Relaxed surfaces of AuAgPt4 (C2/m)

Miller indices refer to the conventional cell with roughly a = 12.2 Å, b = 2.8 Å, c = 34.5 Å, beta = 103.3°. A slab's termination, or an adsorbate's site, needn't be the most stable one. Unless it was free, the lattice is the bulk crystal's, which may come from another functional.

A (001) slab (6 Ag, 6 Au and 24 Pt atoms, net moment 2 μB), relaxed in r2SCAN:
36
Lattice="2.8111 0 0 -1.4055 6.0814 0 0 0 46.8746" pbc="T T F"
Au 0.001 1.877 7.367
Au 0.002 5.672 8.095
Au 1.407 3.527 9.198
Ag 0.002 1.175 10.191
Ag 0.002 5.015 11.185
Ag 1.408 2.71 12.093
Pt 0.002 0.45 13.102
Pt 0.001 4.327 13.989
Pt 1.407 2.111 14.869
Pt 1.407 5.966 15.811
Pt 0.001 3.708 16.699
Pt 1.406 1.47 17.609
Pt 1.406 5.304 18.5
Pt 0 3.06 19.396
Pt 1.405 0.816 20.302
Pt 1.405 4.654 21.192
Pt -0.001 2.414 22.091
Pt 1.405 0.173 22.99
Pt 1.406 4.013 23.885
Pt 0.001 1.771 24.784
Pt 0.001 5.613 25.682
Pt 1.406 3.369 26.573
Pt 0 1.126 27.478
Pt -0.001 4.963 28.375
Pt 1.405 2.716 29.265
Pt -0.001 0.478 30.176
Pt -0.002 4.301 31.064
Pt 1.404 2.074 32.006
Pt 1.404 5.94 32.886
Pt -0.002 3.735 33.773
Ag 1.403 1.476 34.781
Ag 1.403 5.252 35.69
Ag -0.002 3.01 36.683
Au 1.404 0.659 37.677
Au 1.404 4.595 38.779
Au -0.001 2.308 39.508
